Relaxed surfaces of Na3Cu4O8 (P-1)

Miller indices refer to the conventional cell with roughly a = 6.2 Å, b = 5.5 Å, c = 5.5 Å, alpha = 75.6°, beta = 88.8°, gamma = 90.0°. A slab's termination, or an adsorbate's site, needn't be the most stable one. Unless it was free, the lattice is the bulk crystal's, which may come from another functional.

A (20-1) slab (16 Cu, 12 Na and 32 O atoms, net moment 3.8 μB), relaxed in r2SCAN:
60
Lattice="5.4182 0 0 -2.7403 12.5233 0 0 0 23.1383" pbc="T T F"
O 1.343 4.399 7.429
O 4.068 4.398 7.427
Na 2.689 0.005 7.624
Cu -0.004 3.189 7.637
Cu 2.705 3.215 7.633
O -1.376 8.118 7.593
Na -0.015 6.248 7.71
Cu -0.017 9.307 7.732
Cu 2.701 9.331 7.719
O -1.352 10.52 7.668
Na 2.72 6.247 7.798
O 1.353 8.096 7.83
O 1.327 10.514 7.796
O 1.37 2.018 7.859
O 4.04 2.017 7.861
O 0.009 5.928 10.048
O -0.036 12.274 9.996
O 2.691 5.925 10.123
O 2.689 12.269 10.142
Na 1.342 1.647 10.238
Cu 1.33 11.076 10.223
Na 4.075 1.645 10.256
Cu 1.347 4.725 10.298
Cu 4.063 4.747 10.299
Na 1.331 7.914 10.278
Cu -1.384 11.06 10.25
O -0.014 3.538 10.39
O 2.715 3.533 10.525
O -0.015 9.888 10.475
O 2.668 9.884 10.528
O 1.373 1.333 12.611
O 1.327 7.683 12.613
O 4.057 1.329 12.664
O -1.363 7.678 12.748
Cu -0.021 6.469 12.839
Cu 2.694 6.492 12.84
Cu 2.712 0.141 12.915
Cu 0.007 0.157 12.888
Na 2.71 3.303 12.861
Na -0.034 9.571 12.883
Na 2.7 9.569 12.9
O 1.35 5.291 13.015
O -1.388 11.471 12.996
O 4.032 5.288 13.09
O 1.337 11.466 13.142
O 2.714 0.702 15.342
O 2.688 3.12 15.308
Na 1.321 4.97 15.34
O 0.001 9.199 15.278
O 2.672 9.199 15.279
Cu 1.34 1.886 15.419
Cu 4.058 1.91 15.406
Na 4.057 4.969 15.428
O -0.025 0.697 15.47
O -0.001 3.098 15.546
Cu -1.373 8.027 15.501
Cu 1.336 8.002 15.505
Na 1.352 11.212 15.515
O -0.026 6.818 15.711
O 2.698 6.817 15.709
